Relaxed structures from a DFT study of interstitial F at the coincidence interface of tetragonal WSi2(110) with Ta-terminated WC-type TaN(0001)

They can include metastable forms and reference structures, such as a clean host or a free molecule. Learned potentials proposed many of the starting structures, and made any amorphous part.

A slab (FN27Si48Ta36W24), relaxed in r2SCAN with the first 30 atoms held:
136
Lattice="9.0291 0 0 4.4596 7.8509 0 0 0 35.37" pbc="T T F"
N 3.087 0.066 13.647
N 4.555 2.67 13.633
N 7.56 2.696 13.634
N 5.983 5.327 13.565
N 9.033 5.284 13.633
N 0.057 0.073 13.676
N 6.062 0.069 13.683
N 1.55 2.692 13.656
N 3.017 5.288 13.671
Ta 4.52 4.399 15.024
Ta 7.423 4.5 14.988
Ta 6.052 7.072 15.049
Ta 6.108 1.781 15.085
Ta 9.1 1.89 15.107
Ta 10.508 4.349 15.133
Ta 9.045 6.99 15.101
Ta 3.102 1.817 15.178
Ta 12.052 7.009 15.187
Si 5.632 5.585 17.247
Si 7.836 1.638 17.416
Si 10.167 2.918 17.395
Si 5.564 3.06 17.352
Si 10.132 5.704 17.4
Si 7.736 6.951 17.38
W 1.064 0.369 17.514
W 5.571 0.404 17.495
W 7.966 4.25 17.503
W 3.317 4.338 17.486
Si 3.318 1.665 17.698
Si 12.384 6.914 17.69
F 1.542 2.688 5.196
Ta 3.088 1.791 6.503
Ta 6.058 1.811 6.514
Ta 9.026 1.79 6.505
Ta 4.559 4.447 6.51
Ta 7.519 4.446 6.508
Ta 10.553 4.478 6.504
Ta 6.021 7.02 6.511
Ta 12.038 7.05 6.517
Ta 9.034 7.05 6.514
N 1.536 2.686 7.939
N 3.071 0.073 7.966
N 6.069 0.068 7.979
N 9.065 0.073 7.969
N 4.549 2.672 7.965
N 7.553 2.672 7.965
N 6.031 5.304 7.968
N 9.052 5.312 7.965
N 12.041 5.313 7.968
Ta 3.047 1.812 9.359
Ta 6.055 1.808 9.366
Ta 9.065 1.813 9.36
Ta 4.526 4.428 9.353
Ta 7.546 4.427 9.35
Ta 10.552 4.431 9.36
Ta 9.032 7.049 9.367
Ta 12.034 7.049 9.374
Ta 6.018 7.053 9.356
N 0.042 0.071 10.806
N 3.061 0.075 10.801
N 6.072 0.065 10.812
N 1.539 2.682 10.804
N 4.539 2.679 10.798
N 7.558 2.681 10.795
N 3.015 5.307 10.804
N 6.028 5.305 10.778
N 9.046 5.301 10.795
Ta 3.053 1.81 12.244
Ta 6.062 1.812 12.229
Ta 9.066 1.811 12.24
Ta 4.524 4.433 12.205
Ta 7.535 4.431 12.198
Ta 10.55 4.431 12.241
Ta 9.032 7.042 12.234
Ta 6.014 7.054 12.213
Ta 12.038 7.048 12.258
Si 6.733 1.041 19.737
W 4.486 2.36 19.749
Si 2.209 3.66 19.737
Si 6.739 3.658 19.701
Si 4.469 4.963 19.725
Si 8.977 4.957 19.728
W 6.713 6.264 19.737
Si 8.948 7.577 19.741
Si 2.205 1.022 19.799
W 8.995 2.334 19.753
W 11.208 6.269 19.762
Si 4.457 7.582 19.799
W 1.106 0.378 22.029
W 5.617 0.383 22.014
Si 3.365 1.698 22.027
Si 7.873 1.699 22.014
Si 5.603 2.999 22.029
Si 10.107 2.998 22.017
W 3.339 4.309 22.01
W 7.851 4.307 22.009
Si 5.596 5.615 22.017
Si 10.1 5.616 22.037
Si 7.823 6.913 22.011
Si 12.335 6.918 22.032
Si 2.229 1.033 24.301
Si 6.741 1.033 24.295
W 4.48 2.345 24.278
W 8.994 2.344 24.276
Si 2.217 3.655 24.295
Si 6.733 3.655 24.295
Si 4.457 4.959 24.293
Si 8.969 4.957 24.296
W 6.71 6.269 24.277
W 11.222 6.268 24.281
Si 4.446 7.579 24.303
Si 8.96 7.58 24.294
W 1.108 0.38 26.532
W 5.622 0.38 26.529
W 3.338 4.306 26.53
W 7.852 4.305 26.531
Si 3.364 1.694 26.585
Si 7.878 1.693 26.583
Si 5.597 2.993 26.584
Si 10.111 2.992 26.583
Si 5.594 5.618 26.583
Si 10.107 5.618 26.584
Si 7.826 6.917 26.584
Si 12.339 6.918 26.585
W 4.48 2.343 28.712
W 8.995 2.343 28.712
W 6.709 6.268 28.713
W 11.224 6.268 28.712
Si 2.195 1.013 28.871
Si 6.709 1.013 28.869
Si 2.251 3.673 28.869
Si 6.765 3.672 28.87
Si 4.425 4.938 28.869
Si 8.939 4.938 28.87
Si 4.48 7.598 28.871
Si 8.995 7.598 28.869

A slab (FN27Si48Ta36W24), relaxed in r2SCAN with the first 30 atoms held:
136
Lattice="9.0291 0 0 4.4596 7.8509 0 0 0 35.37" pbc="T T F"
N 3.087 0.066 13.647
N 4.555 2.67 13.633
N 7.56 2.696 13.634
N 5.983 5.327 13.565
N 9.033 5.284 13.633
N 0.057 0.073 13.676
N 6.062 0.069 13.683
N 1.55 2.692 13.656
N 3.017 5.288 13.671
Ta 4.52 4.399 15.024
Ta 7.423 4.5 14.988
Ta 6.052 7.072 15.049
Ta 6.108 1.781 15.085
Ta 9.1 1.89 15.107
Ta 10.508 4.349 15.133
Ta 9.045 6.99 15.101
Ta 3.102 1.817 15.178
Ta 12.052 7.009 15.187
Si 5.632 5.585 17.247
Si 7.836 1.638 17.416
Si 10.167 2.918 17.395
Si 5.564 3.06 17.352
Si 10.132 5.704 17.4
Si 7.736 6.951 17.38
W 1.064 0.369 17.514
W 5.571 0.404 17.495
W 7.966 4.25 17.503
W 3.317 4.338 17.486
Si 3.318 1.665 17.698
Si 12.384 6.914 17.69
F 3.065 0.075 5.194
Ta 6.084 1.829 6.513
Ta 9.043 1.829 6.514
Ta 3.046 1.861 6.503
Ta 4.531 4.433 6.51
Ta 7.545 4.402 6.507
Ta 10.556 4.433 6.516
Ta 5.978 7.025 6.5
Ta 9.071 7.024 6.503
Ta 12.04 7.047 6.517
N 3.06 0.07 7.935
N 0.044 0.059 7.968
N 6.073 0.056 7.968
N 1.544 2.694 7.969
N 4.537 2.693 7.965
N 7.556 2.684 7.972
N 3.019 5.305 7.978
N 6.02 5.307 7.96
N 9.055 5.307 7.965
Ta 7.542 4.435 9.35
Ta 3.046 1.813 9.359
Ta 6.051 1.809 9.36
Ta 9.07 1.81 9.364
Ta 4.528 4.432 9.358
Ta 10.554 4.431 9.369
Ta 6.018 7.048 9.35
Ta 9.03 7.047 9.357
Ta 12.037 7.045 9.374
N 0.044 0.069 10.806
N 3.061 0.074 10.794
N 6.071 0.065 10.807
N 1.54 2.681 10.811
N 4.54 2.678 10.797
N 7.556 2.681 10.792
N 3.016 5.309 10.808
N 6.029 5.307 10.78
N 9.044 5.304 10.795
Ta 3.053 1.81 12.244
Ta 6.062 1.812 12.227
Ta 9.066 1.81 12.241
Ta 4.524 4.433 12.206
Ta 7.535 4.431 12.198
Ta 10.55 4.431 12.243
Ta 9.032 7.042 12.231
Ta 6.014 7.054 12.211
Ta 12.038 7.049 12.257
Si 6.732 1.042 19.737
W 4.485 2.361 19.749
Si 2.208 3.661 19.737
Si 6.737 3.659 19.701
Si 4.467 4.964 19.725
Si 8.975 4.959 19.728
W 6.712 6.264 19.737
Si 8.946 7.578 19.741
Si 2.203 1.024 19.799
W 8.993 2.335 19.753
W 11.207 6.271 19.761
Si 4.456 7.583 19.799
W 1.104 0.38 22.029
W 5.614 0.385 22.013
Si 3.363 1.7 22.027
Si 7.87 1.7 22.014
Si 5.601 3.001 22.03
Si 10.104 2.999 22.017
W 3.336 4.311 22.01
W 7.848 4.309 22.009
Si 5.593 5.616 22.017
Si 10.097 5.618 22.036
Si 7.821 6.915 22.011
Si 12.332 6.92 22.032
Si 2.225 1.036 24.301
Si 6.738 1.036 24.294
W 4.476 2.347 24.278
W 8.99 2.346 24.277
Si 2.213 3.658 24.295
Si 6.73 3.658 24.295
Si 4.453 4.961 24.293
Si 8.965 4.959 24.296
W 6.705 6.271 24.277
W 11.219 6.271 24.281
Si 4.442 7.581 24.303
Si 8.957 7.582 24.294
W 1.103 0.384 26.532
W 5.617 0.383 26.53
W 3.333 4.309 26.53
W 7.847 4.309 26.531
Si 3.36 1.697 26.585
Si 7.874 1.697 26.583
Si 5.592 2.996 26.583
Si 10.106 2.996 26.583
Si 5.589 5.622 26.583
Si 10.102 5.622 26.584
Si 7.821 6.921 26.584
Si 12.335 6.921 26.585
W 4.476 2.346 28.712
W 8.99 2.346 28.712
W 6.705 6.272 28.712
W 11.219 6.271 28.712
Si 2.19 1.016 28.871
Si 6.705 1.016 28.868
Si 2.246 3.676 28.868
Si 6.76 3.676 28.87
Si 4.42 4.941 28.869
Si 8.934 4.942 28.871
Si 4.475 7.602 28.871
Si 8.99 7.602 28.869

A slab (FN27Si48Ta36W24), relaxed in r2SCAN with the first 30 atoms held:
136
Lattice="9.0291 0 0 4.4596 7.8509 0 0 0 35.37" pbc="T T F"
N 3.087 0.066 13.647
N 4.555 2.67 13.633
N 7.56 2.696 13.634
N 5.983 5.327 13.565
N 9.033 5.284 13.633
N 0.057 0.073 13.676
N 6.062 0.069 13.683
N 1.55 2.692 13.656
N 3.017 5.288 13.671
Ta 4.52 4.399 15.024
Ta 7.423 4.5 14.988
Ta 6.052 7.072 15.049
Ta 6.108 1.781 15.085
Ta 9.1 1.89 15.107
Ta 10.508 4.349 15.133
Ta 9.045 6.99 15.101
Ta 3.102 1.817 15.178
Ta 12.052 7.009 15.187
Si 5.632 5.585 17.247
Si 7.836 1.638 17.416
Si 10.167 2.918 17.395
Si 5.564 3.06 17.352
Si 10.132 5.704 17.4
Si 7.736 6.951 17.38
W 1.064 0.369 17.514
W 5.571 0.404 17.495
W 7.966 4.25 17.503
W 3.317 4.338 17.486
Si 3.318 1.665 17.698
Si 12.384 6.914 17.69
F 7.551 4.443 4.416
Ta 7.547 4.432 6.284
Ta 3.049 1.816 6.539
Ta 6.035 1.766 6.522
Ta 9.095 1.764 6.524
Ta 4.479 4.436 6.518
Ta 10.61 4.433 6.523
Ta 12.037 7.046 6.498
Ta 5.989 7.101 6.519
Ta 9.061 7.098 6.521
N 6.023 5.309 7.948
N 0.057 0.076 7.981
N 3.06 0.077 7.982
N 6.06 0.074 7.981
N 1.541 2.683 7.986
N 4.541 2.682 7.982
N 7.556 2.674 7.954
N 3.02 5.293 7.98
N 9.05 5.307 7.951
Ta 7.542 4.43 9.317
Ta 3.046 1.813 9.379
Ta 6.057 1.815 9.362
Ta 9.064 1.817 9.367
Ta 4.535 4.429 9.355
Ta 10.548 4.429 9.366
Ta 6.021 7.045 9.357
Ta 9.027 7.044 9.363
Ta 12.037 7.048 9.37
N 0.04 0.068 10.809
N 3.062 0.071 10.806
N 6.074 0.064 10.809
N 1.537 2.684 10.817
N 4.544 2.68 10.804
N 7.556 2.687 10.788
N 6.033 5.302 10.774
N 9.04 5.3 10.788
N 12.045 5.311 10.806
Ta 3.053 1.81 12.249
Ta 6.063 1.812 12.228
Ta 9.065 1.811 12.242
Ta 4.525 4.433 12.205
Ta 7.535 4.431 12.189
Ta 10.55 4.431 12.242
Ta 9.032 7.041 12.232
Ta 6.014 7.053 12.213
Ta 12.038 7.048 12.257
Si 6.731 1.042 19.737
W 4.484 2.361 19.749
Si 2.208 3.661 19.737
Si 6.737 3.659 19.701
Si 4.467 4.964 19.725
Si 8.975 4.958 19.728
W 6.711 6.264 19.737
Si 8.946 7.578 19.74
Si 2.203 1.023 19.799
W 8.993 2.334 19.753
W 11.206 6.27 19.761
Si 4.455 7.583 19.799
W 1.103 0.38 22.029
W 5.613 0.385 22.013
Si 3.362 1.7 22.027
Si 7.869 1.7 22.014
Si 5.6 3.001 22.03
Si 10.103 2.999 22.017
W 3.335 4.311 22.01
W 7.847 4.308 22.009
Si 5.592 5.616 22.017
Si 10.096 5.618 22.036
Si 7.82 6.915 22.011
Si 12.331 6.92 22.032
Si 2.224 1.035 24.301
Si 6.736 1.035 24.294
W 4.475 2.347 24.278
W 8.989 2.346 24.277
Si 2.212 3.657 24.295
Si 6.728 3.657 24.295
Si 4.452 4.961 24.293
Si 8.964 4.959 24.296
W 6.704 6.271 24.277
W 11.217 6.27 24.281
Si 4.44 7.581 24.303
Si 8.955 7.582 24.294
W 1.102 0.384 26.532
W 5.616 0.383 26.53
W 3.332 4.309 26.53
W 7.846 4.309 26.531
Si 3.358 1.697 26.585
Si 7.872 1.696 26.583
Si 5.591 2.996 26.583
Si 10.105 2.996 26.583
Si 5.588 5.622 26.583
Si 10.101 5.621 26.584
Si 7.82 6.921 26.584
Si 12.334 6.921 26.585
W 4.474 2.346 28.712
W 8.989 2.346 28.712
W 6.704 6.272 28.713
W 11.218 6.271 28.712
Si 2.189 1.016 28.871
Si 6.703 1.016 28.868
Si 2.244 3.676 28.868
Si 6.759 3.676 28.87
Si 4.418 4.941 28.869
Si 8.933 4.941 28.871
Si 4.474 7.601 28.871
Si 8.989 7.601 28.869

A slab (FN27Si48Ta36W24), relaxed in r2SCAN with the first 30 atoms held:
136
Lattice="9.0291 0 0 4.4596 7.8509 0 0 0 35.37" pbc="T T F"
N 3.087 0.066 13.647
N 4.555 2.67 13.633
N 7.56 2.696 13.634
N 5.983 5.327 13.565
N 9.033 5.284 13.633
N 0.057 0.073 13.676
N 6.062 0.069 13.683
N 1.55 2.692 13.656
N 3.017 5.288 13.671
Ta 4.52 4.399 15.024
Ta 7.423 4.5 14.988
Ta 6.052 7.072 15.049
Ta 6.108 1.781 15.085
Ta 9.1 1.89 15.107
Ta 10.508 4.349 15.133
Ta 9.045 6.99 15.101
Ta 3.102 1.817 15.178
Ta 12.052 7.009 15.187
Si 5.632 5.585 17.247
Si 7.836 1.638 17.416
Si 10.167 2.918 17.395
Si 5.564 3.06 17.352
Si 10.132 5.704 17.4
Si 7.736 6.951 17.38
W 1.064 0.369 17.514
W 5.571 0.404 17.495
W 7.966 4.25 17.503
W 3.317 4.338 17.486
Si 3.318 1.665 17.698
Si 12.384 6.914 17.69
Ta 3.048 1.815 6.507
Ta 6.058 1.813 6.505
Ta 9.068 1.814 6.508
Ta 4.533 4.432 6.502
Ta 7.545 4.431 6.5
Ta 10.555 4.432 6.508
Ta 9.032 7.049 6.506
Ta 12.04 7.049 6.509
Ta 6.021 7.05 6.503
N 0.047 0.07 7.974
N 3.06 0.07 7.971
N 6.07 0.068 7.974
N 1.536 2.686 7.975
N 4.545 2.684 7.97
N 7.556 2.684 7.97
N 3.02 5.305 7.973
N 6.031 5.304 7.964
N 9.044 5.304 7.97
Ta 7.542 4.43 9.348
Ta 3.046 1.812 9.363
Ta 6.055 1.812 9.359
Ta 9.066 1.813 9.363
Ta 4.53 4.43 9.352
Ta 10.552 4.43 9.363
Ta 6.019 7.049 9.354
Ta 9.03 7.048 9.361
Ta 12.037 7.048 9.368
N 0.042 0.069 10.807
N 3.061 0.074 10.802
N 6.072 0.066 10.808
N 1.539 2.682 10.812
N 4.541 2.679 10.798
N 7.556 2.681 10.795
N 3.016 5.309 10.805
N 6.028 5.305 10.781
N 9.045 5.303 10.796
Ta 3.053 1.81 12.245
Ta 6.063 1.812 12.227
Ta 9.066 1.811 12.241
Ta 4.524 4.433 12.204
Ta 7.535 4.431 12.198
Ta 10.55 4.431 12.242
Ta 9.032 7.042 12.232
Ta 6.014 7.054 12.212
Ta 12.038 7.048 12.255
Si 6.731 1.042 19.736
Si 2.208 3.662 19.736
Si 6.738 3.659 19.7
Si 4.467 4.964 19.724
Si 8.975 4.958 19.727
W 6.712 6.265 19.74
Si 8.946 7.579 19.739
Si 2.202 1.023 19.798
W 8.993 2.335 19.753
W 4.484 2.361 19.751
W 11.207 6.271 19.763
Si 4.456 7.583 19.799
W 1.101 0.384 22.03
W 5.612 0.385 22.016
Si 3.362 1.701 22.025
Si 7.87 1.701 22.011
Si 5.599 3.001 22.027
Si 10.103 2.999 22.014
W 3.336 4.313 22.013
W 7.849 4.306 22.011
Si 5.594 5.618 22.018
Si 10.096 5.619 22.034
Si 7.818 6.914 22.012
Si 12.331 6.921 22.03
Si 2.223 1.033 24.298
Si 6.735 1.036 24.286
W 4.475 2.348 24.283
W 8.989 2.347 24.286
Si 2.214 3.66 24.286
Si 6.73 3.663 24.292
Si 4.454 4.963 24.295
Si 8.96 4.962 24.293
W 6.704 6.273 24.279
W 11.217 6.272 24.285
Si 4.444 7.582 24.299
Si 8.953 7.582 24.295
W 1.116 0.36 26.549
W 5.614 0.384 26.533
W 3.334 4.312 26.533
W 7.831 4.335 26.548
Si 3.359 1.702 26.575
Si 7.873 1.699 26.569
Si 5.59 2.995 26.573
Si 10.104 2.997 26.569
Si 5.596 5.628 26.602
Si 10.104 5.622 26.574
Si 7.811 6.917 26.603
Si 12.331 6.923 26.575
W 4.474 2.348 28.707
W 8.988 2.348 28.692
W 11.217 6.273 28.707
Si 2.171 1.076 28.846
Si 6.776 3.62 28.845
Si 4.389 4.926 28.825
Si 8.974 4.899 28.845
Si 4.432 7.647 28.845
Si 9.018 7.62 28.825
Si 6.711 1.023 28.885
Si 2.236 3.673 28.885
W 6.703 6.273 28.965
F 6.704 6.272 30.863
